Relaxed structures: Y2Ni4GeSb3

In Y2Ni4GeSb3, one Sb atom in 12 (4-fold site) was replaced by As, Sn or Bi. All runs used one cell of 40 atoms, in which the atoms and the lattice relaxed.

Y2Ni4GeSb3 (P-4m2), relaxed in r2SCAN:
{"group": "P-4m2", "cell": {"a": 4.271, "c": 10.002}, "sites": [["Ge", "1c", 0.5, 0.5, 0.5], ["Ni", "1a", 0, 0, 0], ["Ni", "1b", 0.5, 0.5, 0], ["Ni", "2g", 0, 0.5, 0.6211], ["Sb", "1d", 0, 0, 0.5], ["Sb", "2g", 0, 0.5, 0.8671], ["Y", "2g", 0, 0.5, 0.2501]]}

Y2Ni4GeSb3 (P-4m2), relaxed in PBEsol:
{"group": "P-4m2", "cell": {"a": 4.239, "c": 9.941}, "sites": [["Ge", "1c", 0.5, 0.5, 0.5], ["Ni", "1a", 0, 0, 0], ["Ni", "1b", 0.5, 0.5, 0], ["Ni", "2g", 0, 0.5, 0.6219], ["Sb", "1d", 0, 0, 0.5], ["Sb", "2g", 0, 0.5, 0.8671], ["Y", "2g", 0, 0.5, 0.2499]]}

Y2Ni4GeSb3 (P-4m2), relaxed in HSE06:
{"group": "P-4m2", "cell": {"a": 4.276, "c": 9.893}, "sites": [["Ge", "1c", 0.5, 0.5, 0.5], ["Ni", "1a", 0, 0, 0], ["Ni", "1b", 0.5, 0.5, 0], ["Ni", "2g", 0, 0.5, 0.6201], ["Sb", "1d", 0, 0, 0.5], ["Sb", "2g", 0, 0.5, 0.8688], ["Y", "2g", 0, 0.5, 0.248]]}

As substituting for Sb (4-fold site) in Y2Ni4GeSb3 (P-4m2), 1 in 12, relaxed in r2SCAN:
{"group": "I-4m2", "cell": {"a": 8.54, "c": 19.787}, "sites": [["As", "2a", 0, 0, 0], ["Ge", "8g", 0.2491, 0.2491, 0], ["Ni", "2c", 0, 0.5, 0.25], ["Ni", "2d", 0, 0.5, 0.75], ["Ni", "4e", 0, 0, 0.2508], ["Ni", "8h", 0.2496, 0.2504, 0.25], ["Ni", "8i", 0, 0.2379, 0.0575], ["Ni", "8i", 0, 0.2516, 0.559], ["Sb", "2b", 0, 0, 0.5], ["Sb", "4f", 0, 0.5, 0.0031], ["Sb", "8i", 0, 0.2489, 0.1826], ["Sb", "8i", 0, 0.2517, 0.6831], ["Y", "8i", 0, 0.2465, 0.8792], ["Y", "8i", 0, 0.2489, 0.3751]]}

As substituting for Sb (4-fold site) in Y2Ni4GeSb3 (P-4m2), 1 in 12, relaxed in PBEsol:
{"group": "I-4m2", "cell": {"a": 8.476, "c": 19.672}, "sites": [["As", "2a", 0, 0, 0], ["Ge", "8g", 0.2488, 0.2488, 0], ["Ni", "2c", 0, 0.5, 0.25], ["Ni", "2d", 0, 0.5, 0.75], ["Ni", "4e", 0, 0, 0.2507], ["Ni", "8h", 0.2496, 0.2504, 0.25], ["Ni", "8i", 0, 0.2378, 0.0581], ["Ni", "8i", 0, 0.2519, 0.5593], ["Sb", "2b", 0, 0, 0.5], ["Sb", "4f", 0, 0.5, 0.0034], ["Sb", "8i", 0, 0.2491, 0.1826], ["Sb", "8i", 0, 0.2516, 0.683], ["Y", "8i", 0, 0.2469, 0.8787], ["Y", "8i", 0, 0.2487, 0.375]]}

As substituting for Sb (4-fold site) in Y2Ni4GeSb3 (P-4m2), 1 in 12, relaxed in HSE06:
{"group": "I-4m2", "cell": {"a": 8.547, "c": 19.58}, "sites": [["As", "2a", 0, 0, 0], ["Ge", "8g", 0.2491, 0.2491, 0], ["Ni", "2c", 0, 0.5, 0.25], ["Ni", "2d", 0, 0.5, 0.75], ["Ni", "4e", 0, 0, 0.2506], ["Ni", "8h", 0.2497, 0.2503, 0.25], ["Ni", "8i", 0, 0.2377, 0.0568], ["Ni", "8i", 0, 0.2517, 0.5584], ["Sb", "2b", 0, 0, 0.5], ["Sb", "4f", 0, 0.5, 0.0032], ["Sb", "8i", 0, 0.2491, 0.1834], ["Sb", "8i", 0, 0.2515, 0.6839], ["Y", "8i", 0, 0.2464, 0.8779], ["Y", "8i", 0, 0.2491, 0.3742]]}

Sn substituting for Sb (4-fold site) in Y2Ni4GeSb3 (P-4m2), 1 in 12, relaxed in r2SCAN:
{"group": "I-4m2", "cell": {"a": 8.508, "c": 20.117}, "sites": [["Ge", "8g", 0.2471, 0.2471, 0], ["Ni", "2c", 0, 0.5, 0.25], ["Ni", "2d", 0, 0.5, 0.75], ["Ni", "4e", 0, 0, 0.2509], ["Ni", "8h", 0.2491, 0.2509, 0.75], ["Ni", "8i", 0, 0.2506, 0.5602], ["Ni", "8i", 0, 0.2514, 0.0619], ["Sb", "2b", 0, 0, 0.5], ["Sb", "4f", 0, 0.5, 0.0006], ["Sb", "8i", 0, 0.2496, 0.184], ["Sb", "8i", 0, 0.2505, 0.6829], ["Sn", "2a", 0, 0, 0], ["Y", "8i", 0, 0.2494, 0.875], ["Y", "8i", 0, 0.2497, 0.3748]]}

Sn substituting for Sb (4-fold site) in Y2Ni4GeSb3 (P-4m2), 1 in 12, relaxed in PBEsol:
{"group": "I-4m2", "cell": {"a": 8.449, "c": 19.986}, "sites": [["Ge", "8g", 0.2475, 0.2475, 0], ["Ni", "2c", 0, 0.5, 0.25], ["Ni", "2d", 0, 0.5, 0.75], ["Ni", "4e", 0, 0, 0.2508], ["Ni", "8h", 0.2492, 0.2508, 0.75], ["Ni", "8i", 0, 0.2505, 0.5607], ["Ni", "8i", 0, 0.2515, 0.0621], ["Sb", "2b", 0, 0, 0.5], ["Sb", "4f", 0, 0.5, 0.0004], ["Sb", "8i", 0, 0.2496, 0.1839], ["Sb", "8i", 0, 0.2504, 0.6829], ["Sn", "2a", 0, 0, 0], ["Y", "8i", 0, 0.2495, 0.8748], ["Y", "8i", 0, 0.2497, 0.3747]]}

Sn substituting for Sb (4-fold site) in Y2Ni4GeSb3 (P-4m2), 1 in 12, relaxed in HSE06:
{"group": "I-4m2", "cell": {"a": 8.519, "c": 19.891}, "sites": [["Ge", "8g", 0.2472, 0.2472, 0], ["Ni", "2c", 0, 0.5, 0.25], ["Ni", "2d", 0, 0.5, 0.75], ["Ni", "4e", 0, 0, 0.2508], ["Ni", "8h", 0.2494, 0.2506, 0.75], ["Ni", "8i", 0, 0.2503, 0.5595], ["Ni", "8i", 0, 0.2518, 0.0612], ["Sb", "2b", 0, 0, 0.5], ["Sb", "4f", 0, 0.5, 0.0004], ["Sb", "8i", 0, 0.2495, 0.1847], ["Sb", "8i", 0, 0.2503, 0.6838], ["Sn", "2a", 0, 0, 0], ["Y", "8i", 0, 0.2497, 0.3736], ["Y", "8i", 0, 0.2499, 0.8734]]}

Bi substituting for Sb (4-fold site) in Y2Ni4GeSb3 (P-4m2), 1 in 12, relaxed in r2SCAN:
{"group": "I-4m2", "cell": {"a": 8.551, "c": 20.097}, "sites": [["Bi", "2a", 0, 0, 0], ["Ge", "8g", 0.2487, 0.2487, 0.5], ["Ni", "2c", 0, 0.5, 0.25], ["Ni", "2d", 0, 0.5, 0.75], ["Ni", "4e", 0, 0, 0.2492], ["Ni", "8h", 0.2498, 0.2502, 0.25], ["Ni", "8i", 0, 0.2484, 0.5615], ["Ni", "8i", 0, 0.2577, 0.0619], ["Sb", "2b", 0, 0, 0.5], ["Sb", "4f", 0, 0.5, 0.5022], ["Sb", "8i", 0, 0.2489, 0.6841], ["Sb", "8i", 0, 0.2506, 0.1838], ["Y", "8i", 0, 0.2507, 0.3747], ["Y", "8i", 0, 0.252, 0.8728]]}

Bi substituting for Sb (4-fold site) in Y2Ni4GeSb3 (P-4m2), 1 in 12, relaxed in PBEsol:
{"group": "I-4m2", "cell": {"a": 8.488, "c": 19.977}, "sites": [["Bi", "2a", 0, 0, 0], ["Ge", "8g", 0.2488, 0.2488, 0.5], ["Ni", "2c", 0, 0.5, 0.25], ["Ni", "2d", 0, 0.5, 0.75], ["Ni", "4e", 0, 0, 0.2493], ["Ni", "8h", 0.2498, 0.2502, 0.25], ["Ni", "8i", 0, 0.2483, 0.5619], ["Ni", "8i", 0, 0.2576, 0.0623], ["Sb", "2b", 0, 0, 0.5], ["Sb", "4f", 0, 0.5, 0.5023], ["Sb", "8i", 0, 0.249, 0.684], ["Sb", "8i", 0, 0.2505, 0.1838], ["Y", "8i", 0, 0.2507, 0.3746], ["Y", "8i", 0, 0.2519, 0.8728]]}

Bi substituting for Sb (4-fold site) in Y2Ni4GeSb3 (P-4m2), 1 in 12, relaxed in HSE06:
{"group": "I-4m2", "cell": {"a": 8.563, "c": 19.881}, "sites": [["Bi", "2a", 0, 0, 0], ["Ge", "8g", 0.249, 0.249, 0.5], ["Ni", "2c", 0, 0.5, 0.25], ["Ni", "2d", 0, 0.5, 0.75], ["Ni", "4e", 0, 0, 0.2493], ["Ni", "8h", 0.2498, 0.2502, 0.25], ["Ni", "8i", 0, 0.2483, 0.5611], ["Ni", "8i", 0, 0.2579, 0.0617], ["Sb", "2b", 0, 0, 0.5], ["Sb", "4f", 0, 0.5, 0.5022], ["Sb", "8i", 0, 0.2491, 0.6849], ["Sb", "8i", 0, 0.2505, 0.1847], ["Y", "8i", 0, 0.2506, 0.3735], ["Y", "8i", 0, 0.252, 0.8718]]}
